Relaxed surfaces of Al13AsP10Se3 (P3)

Miller indices refer to the conventional cell with roughly a = 10.2 Å, c = 6.3 Å. A slab's termination, or an adsorbate's site, needn't be the most stable one. Unless it was free, the lattice is the bulk crystal's, which may come from another functional.

A (10-10) slab (26 Al, 2 As, 20 P and 6 Se atoms), relaxed in r2SCAN+rVV10 with the first 27 atoms held:
54
Lattice="6.3545 0 0 0 10.2373 0 0 0 30.7722" pbc="T T F"
Se 0.752 0.717 11.229
Al 3.208 0.714 11.227
Al 6.325 6.528 12.032
P 3.953 6.566 12.042
P 0.789 4.344 12.44
Al 3.176 4.371 12.443
As 4.165 0 13.293
Se 0.752 8.091 13.704
Al 3.208 8.091 13.708
P 3.948 3.658 14.564
Al 6.318 3.684 14.562
Se 0.752 1.429 14.946
Al 3.208 1.432 14.945
P 3.948 7.308 15.826
Al 6.318 7.297 15.849
P 0.781 5.119 16.248
Al 3.162 5.119 16.248
P 3.953 0.752 17.098
Al 6.325 0.762 17.136
P 0.789 8.804 17.482
Al 3.176 8.788 17.504
Al 6.318 4.376 18.334
P 3.948 4.39 18.355
P 0.789 2.207 18.824
Al 3.176 2.197 18.798
P 3.953 8.038 19.605
Al 6.325 8.065 19.578
P 3.888 2.276 6.822
P 0.728 10.133 7.25
Al 6.05 1.933 7.474
Al 2.899 0.445 7.783
P 3.867 5.938 8.037
P 0.802 3.679 8.612
Al 3.238 3.733 8.567
Al 6.017 5.714 8.684
Al 6.334 9.518 9.385
P 3.944 9.478 9.491
Al 3.197 7.235 9.867
P 0.789 7.332 9.941
P 3.937 2.929 10.72
Al 6.314 2.937 10.737
Se 0.76 5.831 20.102
Al 3.232 5.838 20.099
P 3.947 1.463 20.911
Al 6.345 1.469 20.973
P 0.783 9.461 21.288
Al 3.19 9.485 21.369
Al 2.841 3.131 22.157
As 4.122 5.134 22.267
Se 0.684 2.747 22.838
Al 6.055 8.363 23.062
Al 2.872 6.867 23.362
P 3.889 8.93 23.531
Se 0.742 6.72 24.3

A (10-10) slab (26 Al, 2 As, 20 P and 6 Se atoms), relaxed in r2SCAN+rVV10 with the first 25 atoms held:
54
Lattice="6.3545 0 0 0 10.2373 0 0 0 30.8015" pbc="T T F"
Al 3.176 8.788 11.171
P 3.948 4.39 12.022
Al 6.318 4.376 12.001
P 0.789 2.207 12.49
Al 3.176 2.197 12.465
Al 6.325 8.065 13.244
P 3.953 8.038 13.272
Se 0.752 5.836 13.762
Al 3.208 5.833 13.759
P 3.953 1.447 14.574
Al 6.325 1.41 14.565
P 0.789 9.463 14.972
Al 3.176 9.49 14.976
As 4.165 5.119 15.826
Se 0.752 2.973 16.237
Al 3.208 2.972 16.24
P 3.948 8.777 17.097
Al 6.318 8.802 17.095
Se 0.752 6.548 17.479
Al 3.208 6.551 17.477
P 3.948 2.189 18.358
Al 6.318 2.178 18.382
P 0.781 0 18.781
Al 3.162 0 18.781
P 3.953 5.871 19.631
As 4.041 0.028 6.776
Se 0.693 7.898 7.247
Al 2.892 8.462 7.741
P 3.881 3.722 8.05
Se 0.751 1.428 8.584
Al 3.296 1.493 8.55
Al 6.025 3.544 8.711
Al 6.319 7.343 9.409
P 3.935 7.286 9.507
Al 3.187 5.045 9.845
P 0.79 5.154 9.936
Al 6.322 0.734 10.795
P 3.947 0.755 10.759
P 0.785 8.784 11.148
Al 6.329 5.871 19.643
P 0.789 3.666 20.037
Al 3.18 3.662 20.022
P 3.941 9.482 20.892
Al 6.309 9.496 20.856
P 0.79 7.332 21.352
Al 3.196 7.279 21.392
P 3.969 2.936 22.182
Al 0.012 3.002 22.18
Al 3.121 0.76 22.482
Se 0.702 0.695 22.7
Al 6.064 6.147 23.058
Al 2.902 4.677 23.331
P 3.902 6.723 23.572
P 0.732 4.31 23.984

A (11-20) slab (26 Al, 2 As, 20 P and 6 Se atoms), relaxed in r2SCAN+rVV10 with the first 20 atoms held:
54
Lattice="6.3545 0 0 0 17.7316 0 0 0 24.1866" pbc="T T F"
P 0.789 4.189 10.6
Al 3.176 4.211 10.617
P 3.948 10.137 10.628
Al 6.318 10.135 10.602
Se 0.752 0.411 11.313
Al 3.208 0.415 11.314
Al 6.325 6.284 11.34
P 3.953 6.312 11.367
P 3.948 2.533 12.097
Al 6.318 2.556 12.108
P 0.789 14.396 12.079
Al 3.176 14.371 12.089
P 3.953 16.48 12.839
Se 0.752 10.519 12.857
Al 3.208 10.517 12.853
Al 6.325 16.471 12.876
P 3.953 12.671 13.534
Al 6.325 12.708 13.523
Se 0.752 6.802 13.569
Al 3.208 6.799 13.572
P 0.708 5.507 6.828
Se 0.644 1.698 7.472
Al 2.877 5.714 7.53
P 3.895 7.769 7.618
Al 6.069 7.16 8.04
Al 2.803 1.743 8.214
Se 0.638 15.5 8.24
Al 0.023 3.818 8.326
P 3.946 3.805 8.389
Al 2.794 15.778 8.929
P 0.65 11.726 9.026
As 4.161 17.723 9.086
Al 2.807 11.916 9.656
Al 3.196 8.011 9.849
Al 0.025 13.842 9.833
P 0.788 8.013 9.949
P 3.946 13.941 9.864
P 0.807 2.932 14.322
Al 3.244 2.98 14.355
As 4.106 8.887 14.374
Al 5.984 4.928 14.526
P 3.837 5.12 15.136
P 0.801 16.867 15.083
Al 3.238 16.908 15.092
Al 5.983 1.15 15.281
P 0.797 13.028 15.736
Al 3.237 13.128 15.795
P 3.834 1.306 15.906
Al 5.986 15.046 15.995
Al 2.871 9.788 16.198
Al 5.997 11.16 16.641
P 3.841 15.239 16.633
Se 0.752 9.161 16.958
P 3.867 11.499 17.37

A (12-30) slab (52 Al, 4 As, 40 P and 12 Se atoms), relaxed in r2SCAN+rVV10 with the first 54 atoms held:
108
Lattice="6.3545 0 0 0 27.0854 0 0 0 25.1915" pbc="T T F"
Se 0.752 19.345 10.311
Al 3.208 19.348 10.312
P 0.789 23.19 10.325
Al 3.176 23.208 10.345
P 0.781 3.869 10.36
Al 3.162 3.869 10.36
Se 0.752 7.782 10.382
Al 3.208 7.779 10.385
Se 0.752 11.567 10.386
Al 3.208 11.566 10.382
P 0.789 15.521 10.354
Al 3.176 15.494 10.36
P 0.789 27.068 10.4
Al 3.176 27.077 10.374
Al 6.325 25.107 11.447
P 3.948 1.939 11.476
Al 6.318 1.942 11.45
P 3.948 5.801 11.473
Al 6.318 5.777 11.484
As 4.165 9.673 11.477
P 3.953 13.552 11.457
Al 6.325 13.591 11.454
P 3.953 17.424 11.495
Al 6.325 17.408 11.53
P 3.948 21.28 11.481
Al 6.318 21.301 11.497
P 3.953 25.129 11.478
Se 0.752 1.893 13.737
Al 3.208 1.893 13.733
P 0.789 5.848 13.705
Al 3.176 5.821 13.711
Se 0.752 9.671 13.662
Al 3.208 9.675 13.663
P 0.789 13.516 13.676
Al 3.176 13.534 13.696
Al 3.176 17.403 13.725
P 0.781 21.281 13.711
Al 3.162 21.281 13.711
Se 0.752 25.194 13.733
Al 3.208 25.191 13.736
P 0.789 17.395 13.751
As 4.165 0 14.828
P 3.953 3.879 14.808
Al 6.325 3.917 14.805
P 3.953 7.751 14.846
P 3.948 11.607 14.832
Al 6.318 11.627 14.847
Al 6.325 15.434 14.798
P 3.953 15.456 14.829
P 3.948 19.351 14.827
Al 6.318 19.354 14.801
P 3.948 23.213 14.824
Al 6.318 23.189 14.835
Al 6.325 7.734 14.881
P 0.667 5.801 6.785
P 0.655 13.516 6.818
Se 0.645 17.346 6.803
Se 0.65 21.373 6.755
P 0.664 25.205 6.833
Se 0.667 1.95 6.931
P 0.686 9.66 6.879
Al 3.032 1.94 7.267
Al 2.803 5.843 7.505
Al 2.833 9.688 7.537
Al 2.792 13.547 7.516
Al 2.8 17.46 7.531
Al 2.792 21.205 7.522
Al 2.811 25.123 7.516
Al 0.055 7.719 8.022
Al 0.052 11.617 8.03
As 4.171 19.343 8.045
Al 0.035 23.274 8.035
P 3.964 3.906 8.1
Al 0.012 4.019 8.127
P 3.989 7.736 8.098
P 3.983 11.626 8.096
Al 0.038 15.413 8.055
P 3.957 15.482 8.101
P 3.96 23.193 8.083
P 3.967 27.068 8.111
Al 0.017 26.985 8.162
P 0.822 3.859 17.025
P 0.833 23.266 17.041
Al 3.348 0.006 17.106
Al 3.261 3.859 17.115
P 0.814 7.716 17.113
Al 3.254 7.73 17.142
P 0.818 11.585 17.08
Al 3.256 11.608 17.134
Se 0.742 15.53 17.106
Se 0.745 19.306 17.111
Al 3.269 23.239 17.13
Al 3.296 15.507 17.158
Al 3.3 19.317 17.156
Al 5.992 21.335 17.635
Al 5.962 1.967 17.658
Al 5.989 5.78 17.681
Al 5.992 9.665 17.688
Al 5.987 13.511 17.665
Al 5.962 25.142 17.675
Se 0.924 0.017 17.755
P 3.845 5.784 18.336
P 3.847 9.662 18.337
P 3.852 13.524 18.335
P 3.861 21.312 18.313
P 3.847 1.956 18.354
As 3.933 17.413 18.43
P 3.845 25.158 18.363

A (21-30) slab (52 Al, 4 As, 40 P and 12 Se atoms), relaxed in r2SCAN+rVV10 with the first 38 atoms held:
108
Lattice="6.3545 0 0 0 27.0854 0 0 0 27.1736" pbc="T T F"
Se 0.752 18.221 11.224
Al 3.208 18.225 11.224
P 3.948 20.453 11.592
Al 6.318 20.478 11.599
P 0.789 8.014 11.791
Al 3.176 8.012 11.764
Al 6.318 10.223 12.039
P 3.948 10.23 12.063
Se 0.752 24.923 12.231
Al 3.208 24.921 12.234
As 4.165 0 12.545
P 0.789 14.687 12.683
Al 3.176 14.664 12.698
P 3.953 16.877 13.036
Al 6.325 16.875 13.074
P 0.789 4.384 13.16
Al 3.176 4.409 13.173
P 3.953 6.614 13.512
Al 6.325 6.582 13.49
P 0.781 21.281 13.662
Al 3.162 21.281 13.662
P 3.948 23.488 13.979
Al 6.318 23.47 13.997
Se 0.752 11.027 14.18
Al 3.208 11.025 14.177
P 3.953 13.268 14.438
Al 6.325 13.302 14.421
Se 0.752 0.809 14.575
Al 3.208 0.813 14.575
P 3.948 3.041 14.943
Al 6.318 3.066 14.95
P 0.789 17.688 15.142
Al 3.176 17.686 15.115
P 3.948 19.903 15.414
Al 6.318 19.896 15.39
Se 0.752 7.511 15.582
Al 3.208 7.509 15.585
As 4.165 9.673 15.896
P 0.711 1.842 6.765
Se 0.735 18.898 6.957
P 3.893 4.236 7.137
Al 2.864 2.201 7.455
P 3.881 21.152 7.611
Al 6.059 3.684 7.667
Se 0.73 8.541 7.839
Al 2.863 19.102 7.89
P 3.87 10.984 8.061
Al 6.045 20.605 8.105
P 0.719 25.343 8.246
Al 0.045 0.477 8.577
Al 3 8.957 8.576
Se 0.675 15.006 8.6
P 3.981 0.553 8.681
Al 6.017 10.549 8.674
Al 2.875 25.59 8.873
As 4.112 17.434 9.079
Al 3.172 4.927 9.256
P 0.776 4.982 9.318
Al 2.821 15.457 9.285
P 3.945 7.16 9.669
Al 6.315 7.152 9.751
P 0.784 21.799 9.807
Al 3.191 21.786 9.758
Al 0.003 24.056 10.07
P 3.968 24.005 10.162
P 0.785 11.647 10.348
Al 3.184 11.614 10.264
P 3.935 13.844 10.599
Al 6.329 13.911 10.576
Se 0.754 1.344 10.784
Al 3.214 1.359 10.842
P 3.949 3.616 11.072
Al 6.326 3.6 11.099
P 0.793 24.327 16.034
Al 3.185 24.324 16.048
Al 6.323 26.507 16.398
P 3.944 26.555 16.391
P 0.814 14.096 16.456
Al 3.212 14.044 16.591
P 3.956 16.284 16.849
Al 6.342 16.317 16.944
P 0.792 3.855 17.019
Al 3.191 3.782 17.09
P 3.965 6.034 17.301
Al 6.346 6.053 17.404
Se 0.734 20.668 17.548
Al 3.224 20.614 17.605
Al 6.033 12.619 17.828
P 3.971 22.903 17.778
Al 0.011 22.957 17.844
Al 3.37 10.596 18.014
Al 6.017 2.278 18.32
P 0.81 0.26 18.484
Al 3.244 0.318 18.531
P 3.901 12.839 18.47
Al 2.914 17.527 18.594
Se 0.961 10.825 18.672
Al 2.973 7.394 18.928
P 3.871 2.55 18.954
Se 0.746 16.848 19.095
Al 6.066 8.865 19.177
P 0.793 6.868 19.429
As 4.025 19.382 19.475
Al 2.935 24.16 19.455
Al 6.065 25.654 19.707
P 3.942 9.231 19.871
P 0.756 23.636 19.963
P 3.905 26.04 20.344

A (41-50) slab (78 Al, 6 As, 60 P and 18 Se atoms), relaxed in r2SCAN+rVV10 with the first 54 atoms held:
162
Lattice="6.3545 0 0 0 46.9133 0 0 0 23.6848" pbc="T T F"
Se 0.752 1.091 10.832
Al 3.208 1.095 10.831
Al 6.325 23.487 10.829
Al 6.318 30.152 10.846
P 0.789 34.662 10.846
P 3.948 3.352 10.878
Al 6.318 3.378 10.88
Se 0.752 7.868 10.871
Al 3.208 7.867 10.874
As 4.165 10.053 10.873
P 0.789 14.48 10.856
Al 3.176 14.506 10.864
P 3.953 16.737 10.885
Al 6.325 16.702 10.868
Se 0.752 21.2 10.916
Al 3.208 21.198 10.913
P 3.953 23.455 10.851
P 0.789 27.93 10.917
Al 3.176 27.924 10.89
P 3.948 30.162 10.87
Al 3.176 34.641 10.864
P 3.953 36.88 10.882
Al 6.325 36.883 10.921
P 0.781 41.328 10.873
Al 3.162 41.328 10.873
Al 6.318 43.543 10.892
P 3.948 43.558 10.871
P 3.953 0.019 12.817
P 0.781 4.468 12.808
Al 3.162 4.468 12.808
P 3.948 6.697 12.806
Al 6.318 6.682 12.827
Se 0.752 11.144 12.766
Al 3.208 11.147 12.766
P 3.948 13.405 12.812
Al 6.318 13.431 12.815
Se 0.752 17.921 12.805
Al 3.208 17.919 12.809
As 4.165 20.106 12.808
P 0.789 24.533 12.79
Al 3.176 24.559 12.799
P 3.953 26.79 12.82
Al 6.325 26.755 12.803
Al 3.208 31.25 12.848
P 3.953 33.508 12.786
Al 6.325 33.54 12.764
Al 3.176 37.977 12.825
P 3.948 40.215 12.804
Al 6.318 40.204 12.781
P 0.789 44.715 12.781
Al 3.176 44.694 12.799
Al 6.325 0.023 12.855
Se 0.752 31.253 12.851
P 0.789 37.983 12.851
Se 0.772 1.143 6.44
P 3.892 3.477 6.834
P 0.748 14.506 6.832
P 0.725 21.118 6.826
P 3.892 23.543 6.841
P 3.874 30.338 6.81
Se 0.743 34.335 6.755
As 4.03 36.957 6.78
P 3.932 10.151 6.859
P 3.919 16.9 6.862
Se 0.742 27.908 6.941
P 0.757 41.159 6.864
P 3.922 43.612 6.879
P 0.776 7.731 6.954
Al 2.885 1.468 7.387
Al 6.031 2.92 7.412
Al 2.93 14.909 7.432
Al 6.099 16.469 7.439
Al 2.896 21.557 7.441
Al 6.062 23.079 7.423
Al 2.888 35.022 7.351
Al 2.962 8.175 7.512
Al 6.06 9.664 7.538
Al 6.016 30.015 7.506
Al 2.927 41.627 7.466
Al 6.079 43.099 7.459
Al 3.033 28.383 7.556
Al 6.351 13.505 8.814
Al 6.348 20.137 8.833
Al 3.226 37.89 8.825
As 4.094 0.045 8.852
P 0.793 4.377 8.916
Al 3.2 4.401 8.859
Al 0.01 6.627 8.872
Al 3.261 11.12 8.903
P 3.965 13.41 8.899
Al 3.2 17.843 8.894
P 3.956 20.105 8.925
Al 3.181 24.506 8.86
P 0.783 24.587 8.88
P 3.947 26.776 8.938
Al 3.19 31.322 8.902
P 3.948 33.546 8.901
Al 6.332 33.633 8.853
Se 0.737 37.918 8.873
Al 0.013 40.226 8.895
Se 0.732 44.749 8.9
Al 3.23 44.678 8.864
P 3.973 6.654 8.969
Se 0.799 11.231 8.96
P 0.795 17.901 8.974
Al 6.318 26.797 9.02
P 0.793 31.331 8.984
P 3.971 40.174 8.957
P 3.943 3.312 14.747
Al 6.309 3.31 14.69
P 0.8 7.87 14.711
P 3.968 16.736 14.741
Se 0.79 21.271 14.677
Se 0.724 28.009 14.747
P 0.794 34.576 14.705
P 3.973 43.531 14.715
Al 3.187 1.03 14.831
P 0.789 1.114 14.806
Al 3.197 7.787 14.792
P 3.949 10.055 14.76
P 0.786 14.511 14.762
Al 3.186 14.489 14.805
Al 0.002 16.744 14.819
Al 3.252 21.183 14.765
P 3.958 23.462 14.753
Al 6.345 23.547 14.833
Al 3.227 27.975 14.819
As 4.112 30.206 14.82
Al 3.2 34.609 14.796
P 3.961 36.852 14.752
Al 6.351 36.864 14.827
Se 0.733 41.288 14.815
Al 0.017 43.587 14.756
Al 6.338 10.118 14.862
Al 3.225 41.23 14.856
Al 2.984 4.955 16.049
Al 6.039 6.535 16.234
Al 2.892 11.525 16.235
Al 2.95 18.268 16.183
Al 6.053 19.761 16.154
Al 2.909 24.951 16.229
Al 6.053 26.435 16.24
Al 6.067 33.163 16.235
Al 2.937 44.97 16.22
Al 6.076 13.042 16.251
Al 2.906 31.67 16.283
Al 2.91 38.316 16.292
Al 6.078 46.501 16.255
P 0.766 17.828 16.748
P 3.909 0.061 16.837
Se 0.731 4.429 16.774
P 3.901 13.5 16.818
P 3.921 20.244 16.826
P 0.737 24.493 16.838
P 3.897 26.917 16.828
P 3.913 33.658 16.823
P 0.753 44.54 16.786
P 3.885 6.871 16.874
P 0.726 11.072 16.87
Se 0.734 37.748 16.874
As 4.008 40.295 16.904
Se 0.771 31.315 17.153
